Relaxed structures: R-3m PtCoO2(01-12) on P4/nmm ThOTe(001)

6 cells of PtCoO2(01-12) on 6 of ThOTe(001), with [2-1-10] along [100]; the film is strained by +0.6% and −2.2% in the plane and +0.7% along its normal. The learned potential PET-MAD placed the film on the substrate, for up to three pairs of terminations. DFT then relaxed up to 6 Å on each side of the interface, with the rest of the substrate held and the rest of the film rigid, and the same atoms of each slab alone.

The interface (30 Co, 96 O, 30 Pt, 36 Te and 36 Th atoms), relaxed in r2SCAN+rVV10:
228
Lattice="8.2614 0 0 0 12.3922 0 0 0 48" pbc="T T F"
Te 2.063 0 7.377
Te 6.193 0 7.377
Te 2.063 4.131 7.377
Te 6.193 4.131 7.377
Te 2.063 8.262 7.377
Te 6.193 8.262 7.377
Th 4.127 2.065 8.928
Th 8.258 2.065 8.928
Th 4.127 6.196 8.928
Th 8.258 6.196 8.928
Th 4.127 10.326 8.928
Th 8.258 10.326 8.928
O 0 -0.001 10.169
O 4.131 -0.001 10.169
O 2.065 2.066 10.17
O 6.196 2.066 10.17
O 0 4.13 10.169
O 4.131 4.13 10.169
O 2.065 6.196 10.17
O 6.196 6.196 10.17
O 0 8.261 10.169
O 4.131 8.261 10.169
O 2.065 10.327 10.17
O 6.196 10.327 10.17
Th 2.063 0.001 11.437
Th 6.194 0.001 11.437
Th 2.063 4.132 11.437
Th 6.194 4.132 11.437
Th 2.063 8.262 11.437
Th 6.194 8.262 11.437
Te 0 2.065 12.905
Te 4.131 2.065 12.905
Te 0 6.196 12.905
Te 4.131 6.196 12.905
Te 0 10.327 12.905
Te 4.131 10.327 12.905
Te 2.065 0 15.033
Te 6.196 0 15.033
Te 2.065 4.131 15.033
Te 6.196 4.131 15.033
Te 2.065 8.261 15.033
Te 6.196 8.261 15.033
Th 0 2.065 16.521
Th 4.131 2.065 16.521
Th 0 6.196 16.521
Th 4.131 6.196 16.521
Th 0 10.327 16.521
Th 4.131 10.327 16.521
O 0 0 17.802
O 4.131 0 17.802
O 2.065 2.065 17.802
O 6.196 2.065 17.802
O 0 4.131 17.802
O 4.131 4.131 17.802
O 2.065 6.196 17.802
O 6.196 6.196 17.802
O 0 8.261 17.802
O 4.131 8.261 17.802
O 2.065 10.327 17.802
O 6.196 10.327 17.802
Th 2.065 0 19.083
Th 6.196 0 19.083
Th 2.065 4.131 19.083
Th 6.196 4.131 19.083
Th 2.065 8.261 19.083
Th 6.196 8.261 19.083
Te 0 2.065 20.572
Te 4.131 2.065 20.572
Te 0 6.196 20.572
Te 4.131 6.196 20.572
Te 0 10.327 20.572
Te 4.131 10.327 20.572
Te 2.065 0 22.699
Te 6.196 0 22.699
Te 2.065 4.131 22.699
Te 6.196 4.131 22.699
Te 2.065 8.261 22.699
Te 6.196 8.261 22.699
Th 0 2.09 24.127
Th 4.131 2.088 24.132
Th 4.13 10.311 24.126
Th 0 6.191 24.206
Th 4.13 6.191 24.194
Th 0 10.307 24.167
O 8.26 0.017 25.307
O 4.132 12.389 25.328
O 2.067 2.113 25.388
O 6.193 2.112 25.388
O 2.095 10.272 25.4
O 6.167 10.271 25.407
O -0.001 4.157 25.462
O 4.131 4.163 25.464
O 2.08 6.202 25.505
O 6.181 6.203 25.509
O 4.132 8.227 25.542
O 8.26 8.219 25.494
Th 2.065 0.02 26.569
Th 6.195 0.02 26.572
Th 2.07 4.104 26.737
Th 6.19 4.104 26.734
Th 2.068 8.265 26.749
Th 6.194 8.264 26.75
Te 0.006 10.446 28.064
Te 4.13 1.956 28.152
Te 8.261 1.953 28.154
Te 4.123 10.509 28.172
Te 0.004 6.176 28.35
Te 4.126 6.13 28.403
O 2.672 3.626 30.402
O 5.504 3.625 30.412
O 8.216 3.612 30.546
O 2.655 9.753 30.526
O 5.522 9.751 30.537
O 8.214 9.736 30.678
Co 4.088 4.742 30.914
Co 4.088 10.869 30.931
Pt 2.709 1.714 30.992
Pt 5.464 1.713 30.995
Co 1.327 4.705 31.012
Co 6.846 4.703 31.019
Pt 8.218 1.707 31.071
Pt 2.7 7.877 31.057
Pt 5.473 7.874 31.063
Pt 8.217 7.853 31.142
Co 1.328 10.876 31.055
Co 6.845 10.876 31.064
O 2.711 5.919 31.495
O 5.463 5.918 31.5
O 2.718 12.125 31.461
O 5.455 12.125 31.465
O 8.218 12.124 31.52
O 8.218 5.901 31.558
O 1.343 4.269 32.826
O 4.086 4.27 32.772
O 6.831 4.269 32.831
O 4.086 10.481 32.796
O 1.342 10.48 32.859
O 6.832 10.48 32.864
Co 2.718 5.441 33.325
Co 5.455 5.441 33.328
Co 2.72 11.653 33.322
Co 5.453 11.653 33.324
Pt 1.345 2.346 33.36
Pt 6.829 2.345 33.36
Pt 4.086 2.361 33.357
Co 8.218 5.432 33.358
Pt 1.344 8.547 33.391
Pt 6.83 8.547 33.393
Pt 4.086 8.556 33.366
Co 8.218 11.649 33.353
O 1.339 0.422 33.884
O 4.086 0.431 33.88
O 6.835 0.421 33.884
O 1.338 6.609 33.891
O 4.087 6.618 33.882
O 6.836 6.609 33.892
O 2.712 4.947 35.173
O 5.461 4.947 35.174
O 8.217 4.946 35.19
O 2.712 11.146 35.169
O 5.461 11.146 35.17
O 8.217 11.146 35.184
Pt 2.71 3.019 35.711
Pt 5.463 3.019 35.711
Pt 8.217 3.019 35.711
Co 1.333 6.118 35.713
Co 4.087 6.118 35.713
Co 6.84 6.118 35.713
Pt 2.71 9.215 35.711
Pt 5.463 9.215 35.711
Pt 8.217 9.215 35.711
Co 1.333 12.314 35.713
Co 4.087 12.314 35.713
Co 6.84 12.314 35.713
O 2.71 1.087 36.246
O 5.464 1.087 36.246
O 8.218 1.087 36.246
O 2.71 7.283 36.246
O 5.464 7.283 36.246
O 8.218 7.283 36.246
O 1.332 5.618 37.528
O 4.086 5.618 37.528
O 6.84 5.618 37.528
O 1.332 11.814 37.528
O 4.086 11.814 37.528
O 6.84 11.814 37.528
Pt 1.332 3.681 38.029
Pt 4.086 3.681 38.029
Pt 6.84 3.681 38.029
Pt 1.332 9.877 38.029
Pt 4.086 9.877 38.029
Pt 6.84 9.877 38.029
Co 2.709 0.578 38.078
Co 5.463 0.578 38.078
Co 8.216 0.578 38.078
Co 2.709 6.774 38.078
Co 5.463 6.774 38.078
Co 8.216 6.774 38.078
O 1.333 1.744 38.588
O 4.087 1.744 38.588
O 6.84 1.744 38.588
O 1.333 7.94 38.588
O 4.087 7.94 38.588
O 6.84 7.94 38.588
O 2.708 0.098 39.929
O 5.462 0.098 39.929
O 8.216 0.098 39.929
O 2.708 6.294 39.929
O 5.462 6.294 39.929
O 8.216 6.294 39.929
Co 1.331 1.352 40.395
Co 4.085 1.352 40.395
Co 6.839 1.352 40.395
Pt 2.709 4.327 40.353
Pt 5.463 4.327 40.353
Pt 8.217 4.327 40.353
Co 1.331 7.548 40.395
Co 4.085 7.548 40.395
Co 6.839 7.548 40.395
Pt 2.709 10.523 40.353
Pt 5.463 10.523 40.353
Pt 8.217 10.523 40.353
O 2.707 2.446 40.914
O 5.461 2.446 40.914
O 8.215 2.446 40.914
O 2.707 8.643 40.914
O 5.461 8.643 40.914
O 8.215 8.643 40.914

The strained slab of R-3m PtCoO2(01-12) alone (30 Co, 60 O and 30 Pt atoms), relaxed in r2SCAN+rVV10:
120
Lattice="8.2614 0 0 0 12.3922 0 0 0 24" pbc="T T F"
O 2.709 3.554 6.774
O 5.463 3.554 6.774
O 8.217 3.554 6.774
O 2.709 9.751 6.774
O 5.463 9.751 6.774
O 8.217 9.751 6.774
Pt 2.709 1.669 7.338
Pt 5.463 1.669 7.338
Pt 8.216 1.669 7.338
Co 1.332 4.641 7.3
Co 4.086 4.641 7.3
Co 6.84 4.641 7.3
Pt 2.709 7.865 7.338
Pt 5.463 7.865 7.338
Pt 8.217 7.865 7.338
Co 1.332 10.837 7.3
Co 4.086 10.837 7.3
Co 6.84 10.837 7.3
O 2.709 5.889 7.784
O 5.463 5.889 7.784
O 8.217 5.889 7.784
O 2.709 12.085 7.784
O 5.463 12.085 7.784
O 8.217 12.085 7.784
O 1.332 4.247 9.118
O 4.086 4.246 9.118
O 6.84 4.246 9.118
O 1.332 10.443 9.118
O 4.086 10.443 9.118
O 6.84 10.443 9.118
Co 2.709 5.419 9.623
Co 5.463 5.419 9.623
Co 8.216 5.419 9.623
Co 2.709 11.615 9.623
Co 5.463 11.615 9.623
Co 8.216 11.615 9.623
Pt 1.332 2.322 9.661
Pt 4.086 2.322 9.661
Pt 6.839 2.322 9.661
Pt 1.332 8.518 9.661
Pt 4.086 8.518 9.661
Pt 6.839 8.518 9.661
O 1.332 0.391 10.174
O 4.086 0.391 10.174
O 6.84 0.391 10.174
O 1.332 6.587 10.174
O 4.086 6.587 10.174
O 6.84 6.587 10.174
O 2.709 4.919 11.467
O 5.463 4.919 11.467
O 8.216 4.919 11.467
O 2.709 11.115 11.467
O 5.463 11.115 11.467
O 8.216 11.115 11.467
Pt 2.709 2.99 12
Pt 5.463 2.99 12
Pt 8.216 2.99 12
Co 1.332 6.089 12.002
Co 4.086 6.089 12.002
Co 6.84 6.089 12.002
Pt 2.709 9.186 12
Pt 5.463 9.186 12
Pt 8.216 9.186 12
Co 1.332 12.285 12.002
Co 4.086 12.285 12.002
Co 6.84 12.285 12.002
O 2.709 1.058 12.536
O 5.463 1.058 12.536
O 8.217 1.058 12.536
O 2.709 7.254 12.536
O 5.463 7.254 12.536
O 8.217 7.254 12.536
O 1.331 5.589 13.817
O 4.085 5.589 13.817
O 6.839 5.589 13.817
O 1.331 11.785 13.817
O 4.085 11.785 13.817
O 6.839 11.785 13.817
Pt 1.331 3.652 14.318
Pt 4.085 3.652 14.318
Pt 6.839 3.652 14.318
Pt 1.331 9.848 14.318
Pt 4.085 9.848 14.318
Pt 6.839 9.848 14.318
Co 2.708 0.549 14.367
Co 5.462 0.549 14.367
Co 8.216 0.549 14.367
Co 2.708 6.745 14.367
Co 5.462 6.745 14.367
Co 8.216 6.745 14.367
O 1.332 1.715 14.877
O 4.086 1.715 14.877
O 6.839 1.715 14.877
O 1.332 7.911 14.877
O 4.086 7.911 14.877
O 6.839 7.911 14.877
O 2.707 0.069 16.219
O 5.461 0.069 16.219
O 8.215 0.069 16.219
O 2.707 6.265 16.219
O 5.461 6.265 16.219
O 8.215 6.265 16.219
Pt 2.708 4.298 16.642
Pt 5.462 4.298 16.642
Pt 8.216 4.298 16.642
Pt 2.708 10.494 16.642
Pt 5.462 10.494 16.642
Pt 8.216 10.494 16.642
Co 1.33 1.322 16.684
Co 4.084 1.322 16.684
Co 6.838 1.322 16.684
Co 1.33 7.518 16.684
Co 4.084 7.518 16.684
Co 6.838 7.518 16.684
O 2.706 2.417 17.204
O 5.46 2.417 17.204
O 8.214 2.417 17.204
O 2.706 8.613 17.204
O 5.46 8.613 17.204
O 8.214 8.613 17.204
